Relaxed structures: Im-3m Na(110) on Cmmm CdUO4(010)

6 cells of Na(110) on 3 of CdUO4(010), with [1-1-1] along [001]; the film is strained by +0.3% and −2.8% in the plane and +1.2% along its normal. The learned potential PET-MAD placed the film on the substrate, for up to three pairs of terminations. DFT then relaxed up to 6 Å on each side of the interface, with the rest of the substrate held and the rest of the film rigid, and the same atoms of each slab alone.

The interface (Cd18Na24O72U18), relaxed in r2SCAN+rVV10:
132
Lattice="3.5207 0 0 0 20.5646 0 0 0 44.8" pbc="T T F"
O 0.007 6.85 7.15
O 0.007 13.705 7.15
O 0.007 20.56 7.15
O 1.761 1.986 8.303
O 1.764 4.854 8.307
U 1.759 6.849 8.342
O 1.761 8.841 8.303
O 1.764 11.709 8.307
U 1.759 13.704 8.342
O 1.761 15.695 8.303
O 1.764 18.563 8.307
U 1.759 20.558 8.342
Cd 0.001 3.422 8.478
Cd 0.001 10.277 8.478
Cd 0.001 17.131 8.478
O 3.516 -0.001 9.676
O 3.516 6.854 9.676
O 3.516 13.709 9.676
O 3.52 3.421 10.686
O 3.52 10.276 10.686
O 3.52 17.131 10.686
Cd 3.52 -0.002 11.933
Cd 3.52 6.853 11.933
Cd 3.52 13.708 11.933
O 1.761 1.481 11.972
U 1.757 3.423 11.968
O 1.759 5.363 11.968
O 1.761 8.336 11.972
U 1.757 10.278 11.968
O 1.759 12.218 11.968
O 1.761 15.191 11.972
U 1.757 17.133 11.968
O 1.759 19.073 11.968
O 0 3.427 13.228
O 0 10.282 13.228
O 0 17.137 13.228
O 0 0 14.221
O 0 6.855 14.221
O 0 13.71 14.221
U 1.76 0 15.483
O 1.76 1.948 15.483
Cd 0 3.427 15.483
O 1.76 4.907 15.483
U 1.76 6.855 15.483
O 1.76 8.802 15.483
Cd 0 10.282 15.483
O 1.76 11.762 15.483
U 1.76 13.71 15.483
O 1.76 15.657 15.483
Cd 0 17.137 15.483
O 1.76 18.617 15.483
O 0 0 16.746
O 0 6.855 16.746
O 0 13.71 16.746
O 0 3.427 17.739
O 0 10.282 17.739
O 0 17.137 17.739
Cd 0 0 19.002
O 1.76 1.48 19.002
U 1.76 3.427 19.002
O 1.76 5.375 19.002
Cd 0 6.855 19.002
O 1.76 8.335 19.002
U 1.76 10.282 19.002
O 1.76 12.23 19.002
Cd 0 13.71 19.002
O 1.76 15.19 19.002
U 1.76 17.137 19.002
O 1.76 19.085 19.002
O 0 3.427 20.265
O 0 10.282 20.265
O 0 17.137 20.265
O 0 0 21.257
O 0 6.855 21.257
O 0 13.71 21.257
U 1.759 -0.001 22.506
Cd 3.509 3.427 22.536
O 1.748 4.898 22.544
U 1.753 6.85 22.502
Cd 0 10.282 22.51
U 1.767 13.716 22.502
O 1.771 15.668 22.545
Cd 0.01 17.137 22.54
O 1.751 1.958 22.576
O 1.758 8.803 22.561
O 1.764 11.761 22.566
O 1.767 18.604 22.573
O 3.509 6.834 23.817
O 0.012 13.737 23.813
O 3.518 20.561 23.798
O 0.003 10.267 24.811
O 3.454 3.532 24.869
O 0.057 17.044 24.879
Cd 3.512 -0.001 25.953
Cd 3.453 6.85 25.958
Cd 0.069 13.718 25.956
U 1.676 3.437 26.128
U 1.764 10.283 26.058
U 1.832 17.129 26.141
O 1.722 1.399 26.341
O 1.812 12.312 26.347
O 1.716 8.256 26.395
O 1.783 19.168 26.372
O 1.676 5.464 26.626
O 1.838 15.097 26.633
O 0.006 10.307 27.436
O 3.428 3.318 27.475
O 0.079 17.234 27.482
Na 3.358 5.238 28.564
Na 0.847 8.561 28.646
Na 2.528 12.001 28.649
Na 0.095 15.315 28.568
Na 2.433 1.636 28.666
Na 0.974 18.948 28.67
Na 3.46 0.009 31.705
Na 1.066 3.448 31.736
Na 2.224 6.879 31.651
Na 1.174 13.696 31.658
Na 2.333 17.133 31.735
Na 3.457 10.288 31.777
Na 2.287 1.723 34.707
Na 3.461 5.151 34.707
Na 1.114 8.578 34.707
Na 2.287 12.006 34.707
Na 3.461 15.433 34.707
Na 1.114 18.86 34.707
Na 3.461 0.014 37.697
Na 1.114 3.441 37.697
Na 2.287 6.869 37.697
Na 3.461 10.296 37.697
Na 1.114 13.723 37.697
Na 2.287 17.151 37.697

The strained slab of Im-3m Na(110) alone (Na24), relaxed in r2SCAN+rVV10:
24
Lattice="3.5207 0 0 0 20.5646 0 0 0 22.4" pbc="T T F"
Na 2.281 1.738 6.715
Na 3.455 5.166 6.715
Na 1.108 8.593 6.715
Na 2.281 12.021 6.715
Na 3.455 15.448 6.715
Na 1.108 18.875 6.715
Na 3.455 0.025 9.707
Na 1.108 3.452 9.707
Na 2.281 6.88 9.707
Na 3.455 10.307 9.707
Na 1.108 13.734 9.707
Na 2.281 17.162 9.707
Na 2.282 1.733 12.696
Na 3.456 5.16 12.696
Na 1.109 8.588 12.696
Na 2.282 12.015 12.696
Na 3.456 15.443 12.696
Na 1.109 18.87 12.696
Na 3.456 0.023 15.685
Na 1.109 3.451 15.685
Na 2.283 6.878 15.685
Na 3.456 10.306 15.685
Na 1.109 13.733 15.685
Na 2.283 17.16 15.685
